Relaxed point defects in Na2PbC4O8 (C2/c)

Each is one defect in a periodic cell, named by the atoms that it adds and removes. Nearby atoms may have rearranged, and its site needn't be the most stable one. Unless it was free, the lattice is the bulk crystal's, which may come from another functional.

One O vacancy (C24Na12O47Pb6, charge +1, atomic moments summing to 0.6 μB), loosely relaxed in r2SCAN:
89
Lattice="-5.2204 8.3346 0.1451 -5.2204 -8.3346 0.1451 -4.6294 0 12.9345" pbc="T T T"
Na -3.455 -2.619 0.629
Na -3.464 2.847 0.712
Na -8.729 0.129 0.816
O -5.535 3.969 0.941
O -5.626 -7.111 1.078
O -5.576 -1.777 1.167
O -3.154 -0.446 1.418
O -8.408 2.389 1.434
C -5.537 5.082 1.512
C -5.572 -5.967 1.591
O -8.354 -3.189 1.563
C -5.528 -0.512 1.566
C -4.176 -5.316 1.757
O -6.651 0.107 1.847
C -4.252 0.138 1.795
O -6.586 5.715 1.848
O -6.567 -5.275 1.967
C -9.387 -2.577 1.964
O -4.12 -4.191 2.331
O -4.246 1.319 2.34
O -9.405 -1.478 2.575
Pb -6.21 -3.107 3
Pb -6.485 2.012 3.091
Pb -6.525 7.618 3.195
O -3.328 -1.607 4.161
O -8.824 -4.293 4.306
O -8.642 1.373 4.33
O -6.225 0.18 4.716
C -3.909 3.105 4.782
O -6.068 5.712 4.752
C -8.475 5.629 4.939
O -6.218 -5.802 4.962
C -8.626 0.306 5.008
C -7.248 -0.412 5.173
C -7.047 5.035 5.178
C -6.602 -6.81 5.328
O -4.248 -3.304 5.276
O -4.221 2.166 5.405
O -9.617 -0.192 5.605
O -7.222 -1.509 5.784
O -6.96 3.95 5.809
Na -4.275 -0.259 5.886
Na -9.299 -2.438 6.195
Na -9.032 2.939 6.217
O -7.934 -4.05 7.244
Na -5.826 -2.904 7.169
O -7.841 7.167 7.444
Na -5.834 2.682 7.476
Na -10.932 -0.143 7.585
O -7.859 1.635 7.67
O -5.481 0.341 7.806
C -7.897 -5.091 7.944
O -10.71 3.187 7.903
C -7.857 6.053 8.036
O -10.672 -2.373 8.066
C -6.502 -5.72 8.237
C -7.849 0.489 8.186
C -6.482 -0.23 8.322
O -8.892 5.4 8.345
O -8.906 -5.715 8.384
C -6.484 5.399 8.374
O -8.875 -0.139 8.576
O -6.474 -1.347 8.908
O -11.716 1.529 9.029
O -6.495 4.331 9.044
Pb -8.679 -7.665 9.874
Pb -8.725 3.449 9.904
Pb -8.684 -2.112 9.986
O -5.694 1.52 10.577
O -10.93 4.35 10.705
O -10.903 -1.256 10.83
O -8.497 -5.697 11.248
C -5.687 2.605 11.226
O -8.497 5.428 11.288
O -8.501 -0.177 11.413
C -10.902 -0.134 11.419
C -10.906 5.432 11.352
C -9.528 -5.056 11.608
C -9.525 6.092 11.612
O -6.691 -2.32 11.696
C -9.527 0.532 11.659
O -6.697 3.173 11.72
O -11.93 0.476 11.823
O -9.506 1.729 12.047
O -9.515 -3.929 12.164
O -9.514 7.225 12.154
Na -11.607 -2.863 12.427
Na -6.401 -0.044 12.371
Na -11.603 2.737 12.396

One O vacancy (C24Na12O47Pb6, charge -1, atomic moments summing to 0.6 μB), loosely relaxed in r2SCAN:
89
Lattice="-5.2204 8.3346 0.1451 -5.2204 -8.3346 0.1451 -4.6294 0 12.9345" pbc="T T T"
Na -3.486 2.92 0.734
Na -3.505 -2.7 0.78
O -5.579 -1.54 0.914
Na -8.676 0.095 0.893
O -5.558 -7.185 0.983
O -5.593 3.982 1.034
O -3.154 -0.414 1.359
O -8.42 -3.143 1.513
C -5.559 -0.456 1.541
O -8.386 2.382 1.47
C -5.557 -6.071 1.567
C -5.59 5.102 1.61
C -4.174 -5.401 1.835
C -4.168 0.186 1.807
O -6.596 -5.439 1.913
O -6.569 0.199 1.93
C -9.426 -2.559 1.994
O -6.618 5.742 1.973
O -4.141 1.286 2.426
O -4.168 -4.333 2.506
O -9.421 -1.457 2.612
Pb -6.428 7.787 3.444
Pb -6.247 2.122 3.463
Pb -6.446 -3.645 3.589
O -3.378 -1.495 4.178
O -8.543 1.293 4.314
O -8.528 -4.421 4.452
C -3.353 -2.596 4.801
O -6.156 0.112 4.808
O -6.17 5.762 4.836
O -6.174 -5.605 4.885
C -8.567 0.19 4.922
C -8.505 -5.577 5.051
C -7.199 -0.508 5.171
C -7.185 5.08 5.163
C -7.227 -6.292 5.306
O -4.347 -3.176 5.311
O -4.407 2.237 5.288
O -9.596 -0.378 5.384
O -7.16 3.939 5.69
O -7.208 -1.618 5.755
Na -4.025 0.096 5.86
Na -9.27 -2.732 5.998
Na -9.297 2.867 5.994
Na -5.789 -2.853 7.211
Na -5.768 2.671 7.17
Na -11.026 -0.028 7.264
O -7.88 1.624 7.499
O -7.879 7.208 7.477
O -7.88 -3.852 7.57
O -5.482 0.391 7.821
O -10.68 3.23 7.948
C -7.858 -5.042 7.993
O -10.702 -2.336 7.964
C -7.876 0.493 8.046
C -7.873 6.087 8.046
C -6.5 -5.717 8.192
C -6.496 -0.18 8.3
C -6.494 5.405 8.274
O -8.896 -5.691 8.37
O -8.909 -0.161 8.378
O -8.904 5.455 8.421
O -6.495 -1.271 8.938
O -6.494 4.294 8.876
O -11.706 1.503 8.963
Pb -8.663 -7.606 9.79
Pb -8.704 -2.119 9.807
Pb -8.722 3.463 9.817
O -5.682 1.52 10.596
O -10.913 -1.258 10.741
O -10.907 4.277 10.769
C -5.68 2.613 11.228
O -8.483 -5.679 11.259
O -8.483 -0.144 11.252
O -8.486 5.387 11.277
C -10.897 -0.16 11.365
C -10.896 5.375 11.398
C -9.518 -5.047 11.626
C -9.509 0.503 11.614
C -9.51 6.042 11.641
O -6.689 -2.379 11.721
O -6.695 3.194 11.696
O -11.906 0.435 11.829
O -9.514 -3.933 12.202
O -9.496 1.623 12.184
O -9.495 7.157 12.212
Na -6.38 -0.1 12.331
Na -11.612 -2.864 12.531
Na -11.61 2.692 12.526

One O vacancy (C24Na12O47Pb6, charge -3, atomic moments summing to 0.6 μB), loosely relaxed in r2SCAN:
89
Lattice="-5.2204 8.3346 0.1451 -5.2204 -8.3346 0.1451 -4.6294 0 12.9345" pbc="T T T"
Na -3.471 2.908 0.661
O -5.527 -7.133 0.83
Na -3.438 -2.698 0.801
O -5.568 -1.564 0.937
Na -8.683 0.076 0.942
O -5.536 3.928 1.036
O -3.156 -0.4 1.296
O -8.373 2.393 1.431
C -5.542 -6.06 1.478
O -8.376 -3.217 1.516
C -5.55 -0.468 1.548
C -5.557 5.065 1.618
C -4.167 -5.392 1.786
C -4.159 0.186 1.768
O -6.593 -5.459 1.853
O -6.554 0.186 1.944
C -9.378 -2.597 1.999
O -6.578 5.681 1.975
O -4.121 1.294 2.381
O -4.176 -4.331 2.466
O -9.337 -1.501 2.601
Pb -6.156 2.151 3.516
Pb -6.487 -3.762 3.636
Pb -1.399 -0.04 3.701
O -8.54 1.307 4.275
O -3.425 -1.388 4.359
O -8.497 -4.493 4.568
O -6.114 -5.708 4.791
O -6.197 0.094 4.828
C -3.369 -2.536 4.898
C -8.594 0.234 4.927
O -6.211 5.93 4.999
C -8.455 -5.718 5.079
C -7.229 -6.411 5.243
C -7.251 -0.494 5.2
C -7.194 5.169 5.209
O -4.367 -3.169 5.339
O -4.404 2.113 5.293
O -9.639 -0.279 5.425
O -7.129 3.944 5.538
O -7.281 -1.584 5.824
Na -9.283 2.883 5.942
Na -9.317 -2.744 5.983
Na -4.141 0.033 6.026
Na -5.772 2.712 7.149
Na -5.803 -2.874 7.233
Na -11.028 -0.062 7.354
O -7.891 1.603 7.437
O -7.912 -3.887 7.534
O -7.896 7.366 7.636
C -7.866 -5.098 7.914
O -5.516 0.407 7.868
O -10.696 3.202 7.85
O -10.673 -2.275 8.011
C -7.902 0.5 8.038
C -6.512 -5.744 8.112
C -7.833 6.141 8.075
C -6.558 5.475 8.24
O -8.904 -5.757 8.296
C -6.538 -0.183 8.311
O -8.941 -0.121 8.405
O -8.932 5.498 8.412
O -6.535 4.273 8.756
O -6.552 -1.287 8.918
O -11.691 1.504 8.941
Pb -8.61 -7.667 9.699
Pb -8.832 -2.173 9.722
Pb -8.674 3.546 9.672
O -5.666 1.511 10.567
O -10.893 4.286 10.749
O -10.924 -1.29 10.805
O -8.459 -5.666 11.21
O -8.483 -0.175 11.233
C -5.657 2.605 11.192
O -8.463 5.384 11.293
C -10.887 -0.177 11.403
C -10.881 5.369 11.4
C -9.494 -5.053 11.59
C -9.493 0.479 11.616
C -9.493 6.036 11.641
O -6.668 3.192 11.665
O -6.666 -2.402 11.755
O -11.887 0.428 11.869
O -9.5 -3.943 12.188
O -9.469 1.593 12.196
O -9.482 7.159 12.199
Na -6.363 -0.132 12.339
Na -11.572 2.697 12.511
Na -11.602 -2.906 12.573

One interstitial Na atom (C24Na13O48Pb6, charge +1), loosely relaxed in r2SCAN:
91
Lattice="-5.2204 8.3346 0.1451 -5.2204 -8.3346 0.1451 -4.6294 0 12.9345" pbc="T T T"
Na -1.151 -0.845 0.636
Na -3.449 2.809 0.724
Na -3.531 -2.753 0.825
Na -8.648 0.176 0.802
O -5.575 -7.117 0.897
O -5.589 -1.628 1.068
O -5.537 3.783 1.203
C -5.572 -6.036 1.534
O -8.4 -3.202 1.519
O -3.166 -0.501 1.507
O -8.392 2.386 1.528
C -5.563 -0.49 1.598
C -5.573 4.941 1.691
C -4.222 5.721 1.765
O -6.603 -5.403 1.907
C -4.195 -5.392 1.857
C -4.174 0.135 1.914
O -6.583 0.212 1.866
O -6.616 5.555 2.067
O -9.531 -1.412 2.304
O -4.202 -4.332 2.545
O -4.153 1.239 2.525
Pb -6.405 -3.468 3.403
Pb -6.392 2.096 3.365
Pb -6.42 7.675 3.738
O -3.385 -1.518 4.296
O -8.646 1.199 4.263
O -8.594 -4.276 4.382
O -6.196 -5.484 4.78
O -6.196 0.107 4.753
C -3.395 -2.648 4.867
C -8.605 0.118 4.899
C -8.607 -5.397 4.968
O -6.203 5.701 5.007
C -7.232 -6.107 5.135
C -7.213 -0.529 5.153
O -4.417 -3.251 5.279
O -4.397 2.367 5.304
C -7.24 5.009 5.269
O -9.609 -0.488 5.387
O -7.233 -7.269 5.639
O -7.194 -1.626 5.763
O -7.229 3.857 5.752
Na -4.136 0.092 5.872
Na -9.318 2.818 5.987
Na -9.269 -2.703 6.103
Na -5.77 -2.816 7.218
Na -5.814 2.636 7.233
Na -11.027 -0.077 7.381
O -7.945 1.562 7.447
O -7.857 -3.829 7.607
O -7.901 7.221 7.552
O -5.528 0.333 7.74
O -10.685 3.231 7.937
O -10.715 -2.319 8.037
C -7.917 0.443 8.009
C -7.854 -4.995 8.072
C -7.895 6.085 8.089
C -6.528 -0.198 8.27
C -6.516 5.406 8.319
O -8.884 -5.668 8.368
O -8.935 -0.217 8.379
C -11.692 2.657 8.418
O -8.919 5.431 8.44
O -6.504 4.287 8.898
O -6.505 -1.221 9.025
O -11.68 1.546 9.03
Pb -8.605 -7.592 9.778
Pb -8.833 -2.161 9.793
Pb -8.673 3.428 9.823
O -5.686 1.738 10.316
O -10.954 -1.257 10.757
O -10.886 4.247 10.86
Na -6.356 -0.195 11.112
C -5.672 2.714 11.117
O -8.444 5.421 11.25
O -8.483 -5.693 11.3
O -8.528 -0.184 11.254
C -10.926 -0.154 11.375
C -10.852 5.353 11.455
C -9.508 -5.027 11.634
C -9.535 0.488 11.625
O -6.686 3.245 11.635
C -9.474 6.071 11.559
O -11.934 0.461 11.811
O -6.604 -2.397 11.871
O -9.492 7.262 11.994
O -9.493 -3.932 12.247
O -9.5 1.612 12.175
Na -11.591 -2.868 12.556
Na -11.589 2.686 12.563

One interstitial Pb atom (C24Na12O48Pb7, charge +2), loosely relaxed in r2SCAN:
91
Lattice="-5.2204 8.3346 0.1451 -5.2204 -8.3346 0.1451 -4.6294 0 12.9345" pbc="T T T"
Na -1.301 -0.745 0.477
Pb -3.555 -2.839 0.824
Na -8.661 0.128 0.844
Na -3.449 2.791 0.75
O -5.676 -1.564 1.039
O -5.532 -7.245 1.145
O -5.561 3.908 1.133
O -8.328 -3.248 1.523
O -3.217 -0.48 1.54
O -8.422 2.445 1.533
C -5.628 -0.431 1.612
C -5.574 -6.124 1.709
C -5.488 5.037 1.658
C -4.234 0.16 1.949
O -6.632 0.267 1.881
O -6.615 -5.492 2.034
C -4.215 -5.448 1.979
C -9.319 -2.628 1.996
O -6.484 5.759 2.017
O -9.305 -1.509 2.576
O -4.196 1.251 2.56
O -4.226 -4.389 2.692
Pb -6.492 -3.495 3.517
Pb -6.39 2.123 3.492
Pb -6.332 7.698 3.741
O -3.344 -1.538 4.21
O -8.643 1.245 4.349
O -8.673 -4.353 4.351
O -6.209 0.077 4.714
C -3.369 -2.635 4.846
O -6.248 -5.434 4.922
O -6.174 5.674 4.94
C -8.658 -5.453 4.976
C -8.606 0.148 4.961
C -7.23 -0.55 5.119
C -7.272 -6.113 5.215
C -7.218 5.015 5.246
O -4.393 -3.197 5.304
O -4.448 2.289 5.29
O -9.604 -0.44 5.481
O -7.253 -7.279 5.697
O -7.221 -1.688 5.652
O -7.215 3.87 5.753
Na -4.141 0.009 5.859
Na -9.336 2.861 6.04
Na -9.297 -2.731 6.057
Na -5.798 -2.864 7.187
Na -5.82 2.616 7.267
Na -11.054 -0.072 7.428
O -7.907 -3.904 7.529
O -7.972 1.608 7.517
O -7.926 7.198 7.582
O -5.593 0.285 7.651
O -10.741 -2.344 7.987
C -7.964 0.471 8.044
O -10.712 3.232 8.001
C -7.887 -5.041 8.059
C -7.912 6.047 8.087
C -6.593 -0.249 8.174
C -6.529 5.38 8.304
O -8.908 -5.711 8.395
O -8.929 5.375 8.421
O -8.981 -0.142 8.49
C -11.721 2.642 8.457
O -6.588 -1.331 8.85
O -6.494 4.281 8.917
O -11.704 1.541 9.085
Pb -8.912 -2.232 9.715
Pb -8.584 -7.653 9.784
Pb -8.709 3.365 9.78
O -5.741 1.648 10.29
O -10.992 -1.28 10.678
Na -6.414 -0.32 10.835
O -10.874 4.141 10.903
C -5.754 2.608 11.113
O -8.461 5.382 11.222
O -8.547 -5.724 11.331
O -8.543 -0.392 11.422
C -10.94 -0.217 11.358
C -10.853 5.278 11.419
C -9.604 -5.088 11.575
C -9.491 6.01 11.554
O -6.636 -2.429 11.747
C -9.535 0.35 11.713
O -6.768 3.091 11.674
O -11.942 0.412 11.797
O -9.523 7.187 12.03
O -9.664 -3.922 12.073
O -9.48 1.46 12.285
Na -11.703 -2.904 12.474
Na -11.568 2.577 12.555

One interstitial Pb atom (C24Na12O48Pb7, charge +4), loosely relaxed in r2SCAN:
91
Lattice="-5.2204 8.3346 0.1451 -5.2204 -8.3346 0.1451 -4.6294 0 12.9345" pbc="T T T"
Na -1.249 -0.59 0.443
Pb -3.497 -2.759 0.705
Na -8.619 0.152 0.827
Na -3.443 2.767 0.773
O -5.578 -1.726 1.02
O -5.596 3.918 1.01
O -8.435 2.545 1.425
O -5.382 -7.355 1.529
O -3.178 -0.598 1.516
O -8.394 -3.288 1.602
C -5.581 -0.583 1.605
C -5.568 5.012 1.576
O -6.576 5.761 1.846
C -5.524 -6.166 1.897
C -4.207 -5.341 1.869
C -4.211 0.049 1.928
O -6.602 0.061 1.891
C -9.374 -2.663 2.082
O -6.589 -5.575 2.19
O -4.297 -4.136 2.33
O -4.169 1.139 2.513
O -9.376 -1.615 2.755
Pb -6.568 -3.465 3.571
Pb -6.376 2.073 3.57
Pb -6.351 7.734 3.81
O -3.373 -1.56 4.227
O -8.705 -4.391 4.334
O -8.629 1.247 4.358
O -6.218 0.038 4.739
C -3.401 -2.687 4.8
O -6.201 5.617 4.865
C -8.68 -5.488 4.959
O -6.277 -5.401 5.005
C -8.618 0.143 4.961
C -7.257 -0.588 5.102
C -7.288 -6.12 5.235
O -4.429 -3.282 5.214
O -4.468 2.217 5.235
C -7.241 4.952 5.162
O -9.627 -0.428 5.481
O -7.269 -1.751 5.58
O -7.246 3.779 5.607
O -7.259 -7.305 5.667
Na -4.14 -0.017 5.889
Na -9.341 -2.747 6.025
Na -9.348 2.83 6.074
Na -5.812 -2.866 7.168
Na -5.817 2.638 7.266
Na -11.045 -0.046 7.439
O -7.915 -3.906 7.514
O -7.965 1.669 7.602
O -5.592 0.316 7.668
O -7.92 7.269 7.655
O -10.751 -2.337 7.942
C -7.88 -5.036 8.055
C -7.966 0.504 8.07
O -10.699 3.275 8.073
C -7.914 6.086 8.087
C -6.597 -0.226 8.172
C -6.539 5.401 8.278
O -8.896 -5.721 8.38
O -8.933 5.397 8.376
O -8.989 -0.118 8.492
C -11.712 2.662 8.493
O -6.602 -1.324 8.825
O -6.503 4.299 8.889
O -11.69 1.56 9.121
Pb -8.927 -2.213 9.606
Pb -8.557 -7.698 9.704
Pb -8.703 3.408 9.716
O -5.693 1.749 10.356
O -10.988 -1.285 10.649
Na -6.443 -0.249 10.801
O -10.943 4.229 10.91
C -5.716 2.7 11.17
O -8.495 5.445 11.189
C -10.927 -0.235 11.348
O -8.489 -5.666 11.404
C -10.876 5.343 11.437
O -8.539 -0.463 11.466
C -9.503 6.089 11.54
C -9.506 -5.022 11.666
C -9.517 0.311 11.725
O -6.704 3.195 11.748
O -6.626 -2.34 11.841
O -11.929 0.387 11.799
O -9.524 7.262 12.019
O -9.591 -3.884 12.255
O -9.441 1.42 12.296
Na -11.736 -2.863 12.468
Na -11.49 2.549 12.482

One interstitial Pb atom (C24Na12O48Pb7, charge -2), loosely relaxed in r2SCAN:
91
Lattice="-5.2204 8.3346 0.1451 -5.2204 -8.3346 0.1451 -4.6294 0 12.9345" pbc="T T T"
Na -8.514 0.186 0.577
O -5.222 -6.897 0.712
Na -3.529 -2.928 0.747
Pb -1.171 -0.823 0.691
Na -3.305 2.705 0.744
O -5.851 -1.411 0.841
O -5.353 3.496 1.304
O -8.281 -3.351 1.433
C -5.429 4.78 1.441
C -5.72 -0.38 1.536
C -4.191 5.568 1.452
C -5.376 -5.977 1.554
O -8.247 2.666 1.583
O -6.556 5.365 1.748
O -9.507 -1.481 1.833
O -6.628 0.464 1.801
O -3.455 -0.961 1.877
O -6.484 -5.612 2.038
C -4.087 -5.234 1.953
C -4.317 -0.073 2.084
O -4.196 -4.221 2.696
O -4.102 1.032 2.665
Pb -6.193 2.296 3.397
Pb -6.578 -3.644 3.604
Pb -6.641 8.094 4.011
O -8.669 1.325 4.273
O -3.454 -1.346 4.519
O -8.623 -4.271 4.601
O -6.236 0.144 4.708
C -8.645 0.226 4.867
O -6.228 -5.457 5.002
C -3.433 -2.523 4.976
O -6.267 5.891 4.964
C -7.267 -0.462 5.098
C -8.596 -5.434 5.207
O -9.656 -0.387 5.346
C -7.263 5.165 5.272
O -4.434 -3.165 5.37
O -4.485 2.332 5.402
C -7.322 -6.022 5.498
O -7.276 -1.572 5.694
O -7.202 4.001 5.738
O -7.255 -7.336 5.82
Na -4.195 0.179 5.999
Na -9.344 2.914 6.045
Na -9.348 -2.645 6.054
Na -5.852 -2.827 7.161
Na -5.864 2.694 7.269
O -8.038 1.55 7.42
Na -11.078 -0.086 7.46
O -7.965 -3.692 7.601
O -7.941 7.21 7.6
O -5.616 0.37 7.714
C -7.898 -4.962 7.886
O -10.724 3.363 7.929
O -10.778 -2.355 8.003
C -8.002 0.419 7.954
C -6.575 -5.58 8.108
C -7.945 6.067 8.126
C -6.619 -0.225 8.16
O -8.952 -5.605 8.316
O -8.995 -0.274 8.324
C -6.566 5.388 8.345
O -8.977 5.423 8.452
O -6.589 -1.326 8.8
O -11.755 1.589 8.825
O -6.532 4.295 8.96
Pb -8.775 -2.352 9.643
Pb -8.533 -7.512 9.66
Pb -8.828 3.501 9.971
O -5.674 1.661 10.335
O -10.887 -1.254 10.613
Na -6.207 -0.425 10.783
C -5.657 2.629 11.144
O -8.398 -0.31 11.182
O -10.758 4.103 11.16
O -8.369 5.419 11.219
O -8.452 -5.668 11.275
C -10.801 -0.173 11.254
C -9.505 -5.055 11.609
C -9.383 0.353 11.618
O -11.779 0.522 11.645
O -6.658 3.118 11.723
C -10.693 5.318 11.65
C -9.452 6.008 11.671
O -6.588 -2.417 11.896
O -9.426 7.317 11.959
O -9.534 -3.946 12.206
O -9.315 1.386 12.323
Na -11.62 -2.899 12.458
Na -11.446 2.579 12.674

One interstitial Pb atom (C24Na12O48Pb7, charge -4), loosely relaxed in r2SCAN:
91
Lattice="-5.2204 8.3346 0.1451 -5.2204 -8.3346 0.1451 -4.6294 0 12.9345" pbc="T T T"
Na -3.678 -2.416 0.213
Na -3.623 2.853 0.717
O -5.74 -1.402 0.82
Na -8.743 0.174 0.907
C -4.626 -5.309 1.12
O -8.63 2.507 1.119
O -5.766 3.811 1.085
O -5.708 -7.393 1.208
C -5.578 5.121 1.207
C -5.751 -6.122 1.422
O -8.434 -3.3 1.418
O -3.239 -0.518 1.354
O -4.657 -4.022 1.552
C -5.626 -0.389 1.558
C -4.31 5.679 1.571
O -6.686 5.827 1.594
C -4.209 0.138 1.821
O -6.822 -5.551 1.918
O -6.604 0.218 2.103
O -9.472 -1.496 2.296
O -4.09 1.203 2.497
Pb -7.713 4.03 2.787
Pb -6.593 -3.527 3.062
Pb -6.324 7.635 3.238
Pb -6.025 1.78 3.886
O -8.587 -4.457 4.273
O -3.243 -1.339 4.423
O -8.412 1.164 4.521
O -6.077 5.642 4.694
O -6.045 -5.383 4.765
C -8.425 -5.451 5.032
C -8.456 5.778 5.034
C -8.518 0.048 5.12
C -7.017 -6.031 5.245
C -7.154 5.085 5.181
O -4.298 -3.128 5.344
C -7.229 -0.715 5.427
O -9.601 -0.488 5.481
O -6.143 -0.043 5.455
O -4.152 2.312 5.513
O -7.3 -1.96 5.602
O -7.094 3.885 5.685
O -6.951 -7.088 5.921
Na -9.364 -2.827 5.992
Na -3.898 0.084 6.147
Na -9.206 2.947 6.12
Na -5.726 -2.901 7.113
Na -5.753 2.743 7.312
O -7.833 -3.94 7.515
Na -10.944 -0.08 7.476
O -7.837 1.713 7.596
O -7.814 7.314 7.747
O -10.674 -2.386 7.894
O -10.656 3.219 8.007
C -7.826 -5.059 8.101
C -7.836 0.564 8.114
O -5.437 0.564 8.081
C -7.822 6.115 8.135
C -6.468 -0.117 8.338
C -6.474 5.405 8.269
O -8.853 -5.693 8.443
O -8.863 5.455 8.444
O -8.87 -0.084 8.454
C -11.652 2.638 8.521
O -6.472 -1.316 8.731
O -6.454 4.299 8.887
O -11.62 1.583 9.203
Pb -8.656 -2.233 9.82
Pb -8.624 3.559 10.048
Pb -8.779 -7.63 10.135
O -10.959 -1.2 10.599
O -5.645 1.479 11.007
O -10.76 4.254 11.006
O -8.505 -5.552 11.246
C -10.912 -0.181 11.334
O -8.51 -0.315 11.36
O -8.421 5.495 11.356
C -10.785 5.449 11.499
C -10.862 -5.645 11.599
C -9.583 -4.924 11.636
O -6.673 -2.277 11.578
C -9.517 0.399 11.648
O -9.598 -3.622 11.739
C -9.501 6.127 11.737
O -6.731 3.28 11.81
O -11.899 0.397 11.873
O -9.463 7.384 12.04
O -9.472 1.518 12.21
Na -6.357 -0.16 12.437
Na -11.635 2.67 12.402
Na -11.635 -2.822 12.467

One interstitial Pb atom (C24Na12O48Pb7, charge +3, atomic moments summing to 0.9 μB), loosely relaxed in r2SCAN:
91
Lattice="-5.2204 8.3346 0.1451 -5.2204 -8.3346 0.1451 -4.6294 0 12.9345" pbc="T T T"
Na -1.257 -0.717 0.474
Pb -3.539 -2.792 0.775
Na -8.649 0.155 0.842
Na -3.449 2.776 0.76
O -5.638 -1.638 1.051
O -5.561 3.896 1.101
O -5.509 -7.259 1.239
O -3.19 -0.523 1.54
O -8.43 2.478 1.513
O -8.352 -3.261 1.565
C -5.605 -0.495 1.615
C -5.517 5.018 1.628
C -5.575 -6.124 1.767
C -4.221 -5.4 1.938
C -4.218 0.114 1.946
O -6.611 0.191 1.887
C -9.339 -2.625 2.019
O -6.517 5.745 1.958
O -6.622 -5.506 2.092
O -4.181 1.204 2.548
O -4.257 -4.273 2.551
O -9.344 -1.512 2.592
Pb -6.524 -3.484 3.538
Pb -6.382 2.11 3.525
Pb -6.346 7.726 3.777
O -3.359 -1.53 4.227
O -8.679 -4.361 4.345
O -8.644 1.245 4.335
O -6.216 0.065 4.733
C -3.38 -2.643 4.831
O -6.249 -5.426 4.939
C -8.619 0.146 4.945
O -6.188 5.665 4.906
C -8.659 -5.462 4.967
C -7.248 -0.562 5.115
C -7.27 -6.116 5.209
C -7.227 4.999 5.208
O -4.407 -3.22 5.267
O -4.449 2.268 5.267
O -9.622 -0.442 5.457
O -7.245 -1.709 5.627
O -7.25 -7.296 5.661
O -7.222 3.84 5.684
Na -4.143 0.007 5.878
Na -9.324 -2.745 6.047
Na -9.335 2.854 6.05
Na -5.808 -2.864 7.184
Na -5.813 2.632 7.265
Na -11.049 -0.068 7.432
O -7.911 -3.91 7.526
O -7.968 1.629 7.539
O -7.926 7.23 7.626
O -5.586 0.302 7.669
O -10.748 -2.348 7.968
C -7.961 0.482 8.043
O -10.703 3.245 8.03
C -7.884 -5.043 8.064
C -7.918 6.062 8.094
C -6.59 -0.238 8.178
C -6.536 5.385 8.295
O -8.901 -5.716 8.405
O -8.937 5.383 8.405
O -8.983 -0.14 8.468
C -11.715 2.647 8.471
O -6.591 -1.326 8.846
O -6.503 4.285 8.905
O -11.692 1.543 9.096
Pb -8.559 -7.682 9.747
Pb -8.901 -2.215 9.676
Pb -8.712 3.379 9.749
O -5.722 1.686 10.313
O -10.991 -1.282 10.667
Na -6.416 -0.301 10.827
O -10.89 4.165 10.899
C -5.754 2.636 11.135
O -8.466 5.396 11.203
O -8.535 -5.723 11.4
O -8.537 -0.412 11.424
C -10.934 -0.223 11.354
C -10.854 5.295 11.42
C -9.488 6.032 11.541
C -9.572 -5.084 11.647
C -9.526 0.335 11.714
O -6.756 3.134 11.695
O -6.623 -2.403 11.775
O -11.936 0.402 11.797
O -9.516 7.208 12.016
O -9.662 -3.941 12.2
O -9.462 1.441 12.294
Na -11.72 -2.879 12.474
Na -11.53 2.56 12.545

One interstitial Pb atom (C24Na12O48Pb7, charge +1, atomic moments summing to 0.6 μB), loosely relaxed in r2SCAN:
91
Lattice="-5.2204 8.3346 0.1451 -5.2204 -8.3346 0.1451 -4.6294 0 12.9345" pbc="T T T"
Na -1.042 -0.858 0.611
Na -3.44 2.773 0.74
Pb -3.516 -2.896 0.802
Na -8.663 0.168 0.758
O -5.66 -1.53 0.912
O -5.588 -7.155 1.027
O -5.534 3.692 1.335
O -8.355 -3.258 1.502
O -3.171 -0.551 1.456
C -5.587 -0.426 1.524
O -8.426 2.402 1.605
C -5.599 -6.087 1.676
C -5.503 4.91 1.677
C -4.199 5.677 1.704
O -6.577 0.291 1.818
C -4.175 0.105 1.891
O -6.631 -5.436 2.012
C -4.225 -5.493 2.057
O -6.546 5.577 2.069
O -9.491 -1.439 2.229
O -4.11 1.16 2.559
O -4.221 -4.511 2.855
Pb -6.369 2.119 3.442
Pb -6.51 -3.51 3.484
Pb -6.371 7.652 3.723
O -3.365 -1.555 4.215
O -8.646 1.206 4.322
O -8.655 -4.346 4.371
O -6.21 0.032 4.705
O -6.241 -5.449 4.902
C -3.387 -2.644 4.869
C -8.611 0.102 4.916
C -8.645 -5.454 4.985
O -6.191 5.662 4.954
C -7.233 -0.585 5.115
C -7.263 -6.129 5.195
O -4.433 2.297 5.31
C -7.237 5.001 5.256
O -4.406 -3.186 5.354
O -9.619 -0.511 5.393
O -7.245 -7.303 5.657
O -7.231 -1.709 5.681
O -7.229 3.857 5.757
Na -4.154 0.019 5.866
Na -9.341 2.858 6.043
Na -9.314 -2.751 6.086
Na -5.81 -2.851 7.229
Na -5.841 2.631 7.299
Na -11.072 -0.087 7.417
O -7.975 1.584 7.448
O -7.912 -3.897 7.545
O -7.934 7.199 7.543
O -5.578 0.305 7.682
O -10.763 -2.369 7.965
C -7.963 0.458 7.99
O -10.723 3.252 8.032
C -7.899 -5.035 8.083
C -7.935 6.065 8.09
C -6.584 -0.223 8.206
C -6.51 -5.692 8.322
C -6.556 5.386 8.313
O -8.922 -5.69 8.425
O -8.988 -0.193 8.36
O -8.96 5.425 8.452
O -6.574 -1.279 8.919
O -6.528 4.303 8.95
O -11.712 1.524 9.06
Pb -8.891 -2.194 9.691
Pb -8.61 -7.701 9.827
Pb -8.767 3.491 9.947
O -5.755 1.665 10.301
O -11.006 -1.216 10.587
Na -6.396 -0.292 10.967
C -5.747 2.636 11.107
O -10.818 4.166 11.213
O -8.445 5.489 11.238
O -8.555 -0.324 11.272
C -10.944 -0.177 11.299
O -8.55 -5.752 11.376
C -9.592 -5.064 11.531
C -9.539 0.38 11.648
C -10.774 5.366 11.647
C -9.501 6.112 11.622
O -6.746 3.133 11.689
O -11.939 0.444 11.764
O -9.629 -3.855 11.915
O -6.614 -2.336 11.945
O -9.497 7.373 11.929
O -9.471 1.45 12.291
Na -11.695 -2.877 12.463
Na -11.537 2.553 12.65
